Relaxed structures from a DFT study of acetic acid adsorbed on bare monoclinic WO3(001)

They can include metastable forms and reference structures, such as a clean host or a free molecule. Learned potentials proposed many of the starting structures, and made any amorphous part.

A slab (C2H4O98W32), relaxed in r2SCAN+rVV10 with the first 64 atoms held:
136
Lattice="10.4162 0 0 -0.0416 10.4161 0 0 0 37" pbc="T T F"
O 4.424 1.112 5
O 9.318 1.441 5.007
O 9.612 6.32 5
O 4.089 6.649 5.007
W 4.149 1.048 6.661
W 9.277 1.123 6.662
O 8.126 4.812 6.746
O 2.88 4.854 6.699
W 4.048 6.331 6.662
W 9.336 6.256 6.661
O 2.897 10.02 6.746
O 8.067 10.062 6.699
O 2.665 2.281 6.782
O 5.561 5.127 6.781
O 7.852 7.489 6.782
O 0.332 10.335 6.781
O 7.856 2.3 7.171
O 0.109 2.528 7.24
O 5.28 2.561 7.194
O 0.368 5.108 7.168
O 2.628 7.508 7.171
O 5.297 7.737 7.24
O 0.051 7.769 7.194
O 5.555 10.316 7.168
W 1.564 3.659 7.407
W 6.673 3.763 7.408
W 6.751 8.867 7.407
W 1.444 8.971 7.408
O 9.296 0.739 8.964
O 3.805 1.02 8.976
O 4.067 5.947 8.964
O 8.992 6.228 8.976
O 1.916 3.687 9.095
O 6.723 4.072 9.104
O 7.103 8.895 9.095
O 1.494 9.28 9.104
W 4.215 0.994 10.665
W 9.344 1.102 10.664
O 0.459 2.131 10.727
O 5.624 2.179 10.667
O 8.207 2.538 10.728
O 0.05 4.708 10.725
W 9.402 6.202 10.665
W 4.115 6.31 10.664
O 5.646 7.339 10.727
O 0.395 7.387 10.667
O 2.978 7.746 10.728
O 5.237 9.916 10.725
O 3.039 2.491 11.233
O 5.211 4.751 11.222
O 2.626 5.152 11.223
O 8.226 7.699 11.233
O -0.018 9.959 11.222
O 7.813 10.36 11.223
W 1.601 3.622 11.293
W 6.707 3.693 11.293
O 7.883 5.107 11.284
W 6.788 8.83 11.293
W 1.478 8.902 11.293
O 2.654 10.315 11.284
O 4.554 1.029 12.857
O 9.432 1.367 12.868
O 9.741 6.237 12.857
O 4.203 6.575 12.868
O 6.74 3.248 12.976
O 1.2 3.586 12.987
O 1.51 8.458 12.977
O 6.39 8.792 12.988
W 9.466 0.914 14.547
W 4.153 0.984 14.548
O 3.067 4.713 14.542
W 4.237 6.12 14.547
O 8.251 9.924 14.546
O 2.718 2.122 14.601
O 8.324 4.67 14.616
O 5.746 5.082 14.611
W 9.345 6.19 14.563
O 7.92 7.341 14.63
O 3.099 9.872 14.595
O 0.515 10.289 14.613
O 7.968 2.082 15.114
O 5.291 2.49 15.115
O 0.496 5.119 15.118
O 2.746 7.29 15.119
O 0.079 7.698 15.136
O 5.675 10.333 15.103
O 0.133 2.437 15.186
W 6.82 3.506 15.171
W 1.543 3.61 15.172
O 5.324 7.645 15.182
W 1.601 8.72 15.172
W 6.725 8.827 15.176
O 9.445 0.523 16.719
O 3.839 0.913 16.74
O 4.23 5.731 16.72
O 9.056 6.119 16.767
O 1.991 3.575 16.853
O 6.857 3.87 16.872
O 7.122 8.836 16.869
O 1.686 9.13 16.866
W 9.505 0.846 18.412
W 4.198 0.952 18.428
W 4.286 6.05 18.414
O 0.468 7.334 18.407
O 0.181 4.667 18.538
W 9.443 6.167 18.465
O 0.485 2.027 18.627
O 5.643 2.076 18.583
O 8.319 2.311 18.635
O 5.668 7.251 18.628
O 3.104 7.53 18.645
O 5.329 9.911 18.695
O 8.278 7.573 18.981
O 0.137 9.878 19.036
O 3.092 2.325 19.072
W 6.913 3.497 19.142
W 1.614 3.571 19.141
O 5.361 4.678 19.058
O 2.808 5.024 19.089
O 8.032 4.963 19.077
W 1.673 8.692 19.104
O 7.995 10.24 19.112
W 6.817 8.774 19.156
O 2.819 10.175 19.151
O 9.947 6.216 20.605
O 6.886 3.184 20.808
O 1.278 3.537 20.797
O 1.567 8.315 20.768
O 6.559 8.654 20.827
C 9.532 6.475 21.741
H 7.448 6.532 21.825
H 8.124 4.916 22.006
H 0.573 7.613 22.004
C 8.257 5.958 22.289
O 10.228 7.251 22.528
H 8.209 6.091 23.366

A slab (C2H4O98W32), relaxed in r2SCAN+rVV10 with the first 64 atoms held:
136
Lattice="10.4162 0 0 -0.0416 10.4161 0 0 0 37" pbc="T T F"
O 4.424 1.112 5
O 9.318 1.441 5.007
O 9.612 6.32 5
O 4.089 6.649 5.007
W 4.149 1.048 6.661
W 9.277 1.123 6.662
O 8.126 4.812 6.746
O 2.88 4.854 6.699
W 4.048 6.331 6.662
W 9.336 6.256 6.661
O 2.897 10.02 6.746
O 8.067 10.062 6.699
O 2.665 2.281 6.782
O 5.561 5.127 6.781
O 7.852 7.489 6.782
O 0.332 10.335 6.781
O 7.856 2.3 7.171
O 0.109 2.528 7.24
O 5.28 2.561 7.194
O 0.368 5.108 7.168
O 2.628 7.508 7.171
O 5.297 7.737 7.24
O 0.051 7.769 7.194
O 5.555 10.316 7.168
W 1.564 3.659 7.407
W 6.673 3.763 7.408
W 6.751 8.867 7.407
W 1.444 8.971 7.408
O 9.296 0.739 8.964
O 3.805 1.02 8.976
O 4.067 5.947 8.964
O 8.992 6.228 8.976
O 1.916 3.687 9.095
O 6.723 4.072 9.104
O 7.103 8.895 9.095
O 1.494 9.28 9.104
W 4.215 0.994 10.665
W 9.344 1.102 10.664
O 0.459 2.131 10.727
O 5.624 2.179 10.667
O 8.207 2.538 10.728
O 0.05 4.708 10.725
W 9.402 6.202 10.665
W 4.115 6.31 10.664
O 5.646 7.339 10.727
O 0.395 7.387 10.667
O 2.978 7.746 10.728
O 5.237 9.916 10.725
O 3.039 2.491 11.233
O 5.211 4.751 11.222
O 2.626 5.152 11.223
O 8.226 7.699 11.233
O -0.018 9.959 11.222
O 7.813 10.36 11.223
W 1.601 3.622 11.293
W 6.707 3.693 11.293
O 7.883 5.107 11.284
W 6.788 8.83 11.293
W 1.478 8.902 11.293
O 2.654 10.315 11.284
O 4.554 1.029 12.857
O 9.432 1.367 12.868
O 9.741 6.237 12.857
O 4.203 6.575 12.868
O 6.742 3.249 12.977
O 1.201 3.595 12.987
O 1.508 8.459 12.976
O 6.388 8.806 12.988
W 4.141 0.992 14.547
O 3.067 4.717 14.548
W 4.241 6.127 14.547
W 9.332 6.205 14.548
W 9.473 0.926 14.563
O 2.717 2.135 14.605
O 8.319 4.679 14.612
O 5.745 5.085 14.596
O 7.905 7.35 14.596
O 3.091 9.876 14.601
O 8.247 9.94 14.577
O 0.514 10.294 14.625
O 7.971 2.099 15.132
O 5.293 2.493 15.116
O 0.484 5.138 15.114
O 2.735 7.282 15.11
O 0.063 7.707 15.125
O 5.663 10.336 15.126
O 0.136 2.454 15.178
W 6.816 3.514 15.169
W 1.538 3.638 15.175
O 5.311 7.653 15.166
W 1.597 8.714 15.174
W 6.718 8.836 15.172
O 3.811 0.936 16.731
O 4.248 5.735 16.729
O 9.013 6.154 16.731
O 9.487 0.579 16.763
O 1.964 3.634 16.862
O 6.838 3.922 16.865
O 7.116 8.774 16.863
O 1.685 9.083 16.873
W 4.178 0.985 18.416
W 4.298 6.027 18.429
W 9.378 6.204 18.416
W 9.547 0.86 18.483
O 8.303 2.378 18.477
O 0.52 2.079 18.568
O 5.651 2.072 18.559
O 0.45 7.274 18.554
O 0.135 4.721 18.695
O 5.684 7.236 18.673
O 3.127 7.528 18.659
O 5.304 9.908 18.666
O 3.1 2.357 19.049
O 0.168 9.849 18.983
O 7.957 10.229 18.979
W 6.955 3.481 19.084
O 5.374 4.659 19.057
O 2.811 5.036 19.102
O 8.041 5.002 19.118
O 8.307 7.573 19.06
W 1.712 8.688 19.141
W 6.772 8.801 19.142
W 1.59 3.591 19.163
O 2.826 10.195 19.156
O 9.422 1.299 20.638
O 6.965 3.094 20.754
O 1.324 3.488 20.828
O 1.621 8.36 20.8
O 6.564 8.776 20.823
H 9.378 9.121 21.43
C 9.006 0.745 21.669
H 7.673 2.053 21.866
C 9.529 9.893 22.188
H 0.191 9.999 22.307
O 8.043 1.274 22.366
H 9.056 9.599 23.119

A slab (C2H4O98W32), relaxed in r2SCAN+rVV10 with the first 64 atoms held:
136
Lattice="10.4162 0 0 -0.0416 10.4161 0 0 0 37" pbc="T T F"
O 4.424 1.112 5
O 9.318 1.441 5.007
O 9.612 6.32 5
O 4.089 6.649 5.007
W 4.149 1.048 6.661
W 9.277 1.123 6.662
O 8.126 4.812 6.746
O 2.88 4.854 6.699
W 4.048 6.331 6.662
W 9.336 6.256 6.661
O 2.897 10.02 6.746
O 8.067 10.062 6.699
O 2.665 2.281 6.782
O 5.561 5.127 6.781
O 7.852 7.489 6.782
O 0.332 10.335 6.781
O 7.856 2.3 7.171
O 0.109 2.528 7.24
O 5.28 2.561 7.194
O 0.368 5.108 7.168
O 2.628 7.508 7.171
O 5.297 7.737 7.24
O 0.051 7.769 7.194
O 5.555 10.316 7.168
W 1.564 3.659 7.407
W 6.673 3.763 7.408
W 6.751 8.867 7.407
W 1.444 8.971 7.408
O 9.296 0.739 8.964
O 3.805 1.02 8.976
O 4.067 5.947 8.964
O 8.992 6.228 8.976
O 1.916 3.687 9.095
O 6.723 4.072 9.104
O 7.103 8.895 9.095
O 1.494 9.28 9.104
W 4.215 0.994 10.665
W 9.344 1.102 10.664
O 0.459 2.131 10.727
O 5.624 2.179 10.667
O 8.207 2.538 10.728
O 0.05 4.708 10.725
W 9.402 6.202 10.665
W 4.115 6.31 10.664
O 5.646 7.339 10.727
O 0.395 7.387 10.667
O 2.978 7.746 10.728
O 5.237 9.916 10.725
O 3.039 2.491 11.233
O 5.211 4.751 11.222
O 2.626 5.152 11.223
O 8.226 7.699 11.233
O -0.018 9.959 11.222
O 7.813 10.36 11.223
W 1.601 3.622 11.293
W 6.707 3.693 11.293
O 7.883 5.107 11.284
W 6.788 8.83 11.293
W 1.478 8.902 11.293
O 2.654 10.315 11.284
O 4.554 1.029 12.857
O 9.432 1.367 12.868
O 9.741 6.237 12.857
O 4.203 6.575 12.868
O 6.739 3.248 12.976
O 1.2 3.587 12.987
O 1.508 8.458 12.977
O 6.39 8.793 12.988
W 9.466 0.914 14.547
W 4.152 0.981 14.547
O 3.067 4.713 14.545
W 4.237 6.12 14.547
O 8.249 9.926 14.547
O 2.719 2.122 14.599
O 8.322 4.669 14.612
O 5.745 5.08 14.611
W 9.345 6.188 14.563
O 7.922 7.343 14.629
O 3.097 9.872 14.591
O 0.513 10.287 14.615
O 7.97 2.083 15.115
O 5.292 2.487 15.118
O 0.494 5.117 15.12
O 2.747 7.29 15.115
O 0.081 7.696 15.139
O 5.672 10.33 15.106
O 0.133 2.435 15.184
W 6.819 3.505 15.17
W 1.543 3.609 15.172
O 5.327 7.643 15.183
W 1.601 8.717 15.172
W 6.726 8.826 15.178
O 9.441 0.522 16.723
O 3.828 0.913 16.737
O 4.223 5.735 16.726
O 9.044 6.122 16.762
O 1.989 3.567 16.854
O 6.856 3.875 16.87
O 7.125 8.837 16.872
O 1.695 9.124 16.866
W 9.46 0.891 18.408
W 4.146 0.995 18.431
W 4.243 6.096 18.413
O 0.425 4.993 18.527
W 9.39 6.215 18.468
O 0.144 7.656 18.45
O 7.986 2.057 18.633
O 0.157 2.347 18.577
O 5.325 2.393 18.62
O 2.771 7.282 18.646
O 5.339 7.567 18.585
O 5.561 10.23 18.697
O 8.282 4.711 19.039
O 7.944 7.316 18.989
O 0.384 10.217 19.04
O 2.765 2.083 19.073
W 6.87 3.528 19.14
W 1.572 3.613 19.138
O 3.046 4.779 19.136
O 5.611 5.01 19.058
W 1.625 8.733 19.109
O 3.057 9.941 19.122
W 6.768 8.81 19.159
O 8.23 9.989 19.153
O 9.871 6.312 20.609
O 6.809 3.247 20.811
O 1.197 3.617 20.786
O 1.476 8.403 20.781
O 6.468 8.716 20.824
H 7.35 6.493 21.713
C 9.437 6.561 21.739
H 0.461 7.713 22.023
H 8.111 4.948 22.066
C 8.165 6.018 22.267
O 10.112 7.346 22.537
H 8.05 6.23 23.326

A slab (C2H4O98W32), relaxed in r2SCAN+rVV10 with the first 64 atoms held:
136
Lattice="10.4162 0 0 -0.0416 10.4161 0 0 0 37" pbc="T T F"
O 4.424 1.112 5
O 9.318 1.441 5.007
O 9.612 6.32 5
O 4.089 6.649 5.007
W 4.149 1.048 6.661
W 9.277 1.123 6.662
O 8.126 4.812 6.746
O 2.88 4.854 6.699
W 4.048 6.331 6.662
W 9.336 6.256 6.661
O 2.897 10.02 6.746
O 8.067 10.062 6.699
O 2.665 2.281 6.782
O 5.561 5.127 6.781
O 7.852 7.489 6.782
O 0.332 10.335 6.781
O 7.856 2.3 7.171
O 0.109 2.528 7.24
O 5.28 2.561 7.194
O 0.368 5.108 7.168
O 2.628 7.508 7.171
O 5.297 7.737 7.24
O 0.051 7.769 7.194
O 5.555 10.316 7.168
W 1.564 3.659 7.407
W 6.673 3.763 7.408
W 6.751 8.867 7.407
W 1.444 8.971 7.408
O 9.296 0.739 8.964
O 3.805 1.02 8.976
O 4.067 5.947 8.964
O 8.992 6.228 8.976
O 1.916 3.687 9.095
O 6.723 4.072 9.104
O 7.103 8.895 9.095
O 1.494 9.28 9.104
W 4.215 0.994 10.665
W 9.344 1.102 10.664
O 0.459 2.131 10.727
O 5.624 2.179 10.667
O 8.207 2.538 10.728
O 0.05 4.708 10.725
W 9.402 6.202 10.665
W 4.115 6.31 10.664
O 5.646 7.339 10.727
O 0.395 7.387 10.667
O 2.978 7.746 10.728
O 5.237 9.916 10.725
O 3.039 2.491 11.233
O 5.211 4.751 11.222
O 2.626 5.152 11.223
O 8.226 7.699 11.233
O -0.018 9.959 11.222
O 7.813 10.36 11.223
W 1.601 3.622 11.293
W 6.707 3.693 11.293
O 7.883 5.107 11.284
W 6.788 8.83 11.293
W 1.478 8.902 11.293
O 2.654 10.315 11.284
O 4.554 1.029 12.857
O 9.432 1.367 12.868
O 9.741 6.237 12.857
O 4.203 6.575 12.868
O 6.74 3.248 12.976
O 1.2 3.586 12.987
O 1.51 8.458 12.977
O 6.39 8.792 12.988
W 9.466 0.914 14.547
W 4.153 0.984 14.547
O 3.068 4.713 14.542
W 4.237 6.12 14.547
O 8.251 9.924 14.546
O 2.718 2.122 14.601
O 8.324 4.67 14.616
O 5.747 5.082 14.61
W 9.345 6.19 14.563
O 7.92 7.34 14.63
O 3.099 9.872 14.595
O 0.515 10.289 14.613
O 7.968 2.081 15.114
O 5.291 2.49 15.115
O 0.496 5.12 15.118
O 2.746 7.29 15.119
O 0.079 7.699 15.136
O 5.675 10.333 15.103
O 0.132 2.437 15.186
W 6.82 3.506 15.171
W 1.542 3.611 15.172
O 5.324 7.645 15.182
W 1.601 8.719 15.172
W 6.725 8.827 15.176
O 9.445 0.523 16.719
O 3.839 0.914 16.74
O 4.23 5.73 16.719
O 9.056 6.12 16.767
O 1.991 3.575 16.853
O 6.857 3.869 16.872
O 7.122 8.836 16.869
O 1.686 9.129 16.867
W 9.507 0.845 18.413
W 4.197 0.952 18.428
W 4.287 6.048 18.414
O 0.469 7.333 18.408
O 0.179 4.666 18.54
W 9.442 6.167 18.466
O 0.486 2.026 18.628
O 5.644 2.074 18.585
O 8.321 2.312 18.637
O 5.669 7.25 18.627
O 3.106 7.53 18.646
O 5.328 9.91 18.694
O 8.278 7.574 18.981
O 0.137 9.877 19.035
O 3.093 2.326 19.071
W 6.914 3.495 19.142
W 1.614 3.571 19.141
O 5.36 4.676 19.057
O 2.807 5.025 19.088
O 8.03 4.964 19.076
W 1.675 8.691 19.103
O 7.994 10.24 19.112
W 6.816 8.774 19.155
O 2.818 10.176 19.151
O 9.944 6.215 20.606
O 6.885 3.185 20.809
O 1.279 3.537 20.797
O 1.568 8.315 20.768
O 6.558 8.654 20.826
C 9.528 6.48 21.74
H 7.444 6.528 21.809
H 8.126 4.92 22.023
H 0.571 7.616 22.001
C 8.252 5.968 22.288
O 10.224 7.258 22.526
H 8.195 6.118 23.362
